Relaxed crystal structures

Sc2Ti3N4 (Immm), relaxed in r2SCAN:
{"group": "Immm", "cell": {"a": 3.073, "b": 4.293, "c": 15.451}, "sites": [["Ti", "2a", 0, 0, 0], ["Ti", "4i", 0, 0, 0.3951], ["Sc", "4i", 0, 0, 0.1976], ["N", "4j", 0.5, 0, 0.0951], ["N", "4j", 0.5, 0, 0.3063]]}

Be3Nb2N4 (P-6m2), relaxed in r2SCAN:
{"group": "P-6m2", "cell": {"a": 2.922, "c": 10.463}, "sites": [["Nb", "2h", "1/3", "2/3", 0.1374], ["Be", "2i", "2/3", "1/3", 0.3414], ["Be", "1b", 0, 0, 0.5], ["N", "1a", 0, 0, 0], ["N", "2g", 0, 0, 0.2758], ["N", "1f", "2/3", "1/3", 0.5]]}

Be3Ta2N4 (P-6m2), relaxed in r2SCAN:
{"group": "P-6m2", "cell": {"a": 2.912, "c": 10.482}, "sites": [["Ta", "2h", "1/3", "2/3", 0.1373], ["Be", "2i", "2/3", "1/3", 0.3415], ["Be", "1b", 0, 0, 0.5], ["N", "1a", 0, 0, 0], ["N", "2g", 0, 0, 0.276], ["N", "1f", "2/3", "1/3", 0.5]]}

Be3Nb2N4 (P-3m1), relaxed in r2SCAN:
{"group": "P-3m1", "cell": {"a": 2.92, "c": 20.988}, "sites": [["Nb", "2d", "1/3", "2/3", 0.0673], ["Nb", "2d", "1/3", "2/3", 0.2042], ["Be", "2d", "1/3", "2/3", 0.694], ["Be", "2c", 0, 0, 0.385], ["Be", "2d", "1/3", "2/3", 0.5361], ["N", "1a", 0, 0, 0], ["N", "2c", 0, 0, 0.1358], ["N", "2c", 0, 0, 0.2733], ["N", "2d", "1/3", "2/3", 0.6149], ["N", "1b", 0, 0, 0.5]]}

Be3Mo2N4 (P-6m2), relaxed in r2SCAN:
{"group": "P-6m2", "cell": {"a": 2.879, "c": 10.412}, "sites": [["Mo", "2h", "1/3", "2/3", 0.1301], ["Be", "2i", "2/3", "1/3", 0.3393], ["Be", "1b", 0, 0, 0.5], ["N", "1a", 0, 0, 0], ["N", "2g", 0, 0, 0.2737], ["N", "1f", "2/3", "1/3", 0.5]]}

Ti3Nb2N4 (P-3m1), relaxed in r2SCAN:
{"group": "P-3m1", "cell": {"a": 3.019, "c": 12.368}, "sites": [["Ti", "1a", 0, 0, 0], ["Ti", "2d", "1/3", "2/3", 0.803], ["Nb", "2d", "1/3", "2/3", 0.3988], ["N", "2d", "1/3", "2/3", 0.0993], ["N", "2c", 0, 0, 0.2943]]}

Mg2Sc3N4 (R-3m), relaxed in r2SCAN:
{"group": "R-3m", "cell": {"a": 3.186, "c": 39.063}, "sites": [["Sc", "3a", 0, 0, 0], ["Sc", "6c", 0, 0, 0.3998], ["Mg", "6c", 0, 0, 0.2075], ["N", "6c", 0, 0, 0.0997], ["N", "6c", 0, 0, 0.3001]]}

Ca2Y3N4 (R-3m), relaxed in PBEsol:
{"group": "R-3m", "cell": {"a": 3.462, "c": 44.325}, "sites": [["Y", "3a", 0, 0, 0], ["Y", "6c", 0, 0, 0.3963], ["Ca", "6c", 0, 0, 0.2103], ["N", "6c", 0, 0, 0.0947], ["N", "6c", 0, 0, 0.3018]]}

Ca2Sc3N4 (R-3m), relaxed in PBEsol:
{"group": "R-3m", "cell": {"a": 3.25, "c": 42.293}, "sites": [["Sc", "3a", 0, 0, 0], ["Sc", "6c", 0, 0, 0.3935], ["Ca", "6c", 0, 0, 0.212], ["N", "6c", 0, 0, 0.0905], ["N", "6c", 0, 0, 0.3032]]}

Ca2Sc3N4 (R-3m), relaxed in r2SCAN:
{"group": "R-3m", "cell": {"a": 3.274, "c": 42.669}, "sites": [["Sc", "3a", 0, 0, 0], ["Sc", "6c", 0, 0, 0.3934], ["Ca", "6c", 0, 0, 0.2124], ["N", "6c", 0, 0, 0.0903], ["N", "6c", 0, 0, 0.3032]]}

Ca2Lu3N4 (R-3m), relaxed in PBEsol:
{"group": "R-3m", "cell": {"a": 3.377, "c": 43.557}, "sites": [["Lu", "3a", 0, 0, 0], ["Lu", "6c", 0, 0, 0.3953], ["Ca", "6c", 0, 0, 0.2109], ["N", "6c", 0, 0, 0.093], ["N", "6c", 0, 0, 0.3023]]}

Ca2Sc3N4 (R-3m), relaxed in PBEsol:
{"group": "R-3m", "cell": {"a": 3.25, "c": 84.558}, "sites": [["Sc", "6c", 0, 0, 0.3484], ["Sc", "6c", 0, 0, 0.0452], ["Sc", "6c", 0, 0, 0.2581], ["Ca", "6c", 0, 0, 0.4392], ["Ca", "6c", 0, 0, 0.1512], ["N", "3a", 0, 0, 0], ["N", "6c", 0, 0, 0.3032], ["N", "6c", 0, 0, 0.3936], ["N", "6c", 0, 0, 0.0904], ["N", "3b", 0, 0, 0.5]]}

Sr2Y3N4 (R-3m), relaxed in PBEsol:
{"group": "R-3m", "cell": {"a": 3.509, "c": 46.013}, "sites": [["Y", "3a", 0, 0, 0], ["Y", "6c", 0, 0, 0.3935], ["Sr", "6c", 0, 0, 0.212], ["N", "6c", 0, 0, 0.0905], ["N", "6c", 0, 0, 0.3031]]}

Ca2Lu3N4 (R-3m), relaxed in r2SCAN:
{"group": "R-3m", "cell": {"a": 3.411, "c": 44.034}, "sites": [["Lu", "3a", 0, 0, 0], ["Lu", "6c", 0, 0, 0.3952], ["Ca", "6c", 0, 0, 0.2114], ["N", "6c", 0, 0, 0.0929], ["N", "6c", 0, 0, 0.3024]]}

Ca2Lu3N4 (P-3m1), relaxed in r2SCAN:
{"group": "P-3m1", "cell": {"a": 3.41, "c": 14.692}, "sites": [["Lu", "1a", 0, 0, 0], ["Lu", "2d", "1/3", "2/3", 0.8145], ["Ca", "2d", "1/3", "2/3", 0.3656], ["N", "2d", "1/3", "2/3", 0.0928], ["N", "2c", 0, 0, 0.2785]]}

Ca2Lu3N4 (C2/m), relaxed in r2SCAN:
{"group": "C2/m", "cell": {"a": 11.359, "b": 3.402, "c": 8.513, "beta": 119.42}, "sites": [["Lu", "2c", 0, 0, 0.5], ["Lu", "4i", 0.2108, 0, 0.3175], ["Ca", "4i", 0.3901, 0, 0.111], ["N", "4i", 0.2048, 0, 0.7849], ["N", "4i", 0.3964, 0, 0.5932]]}
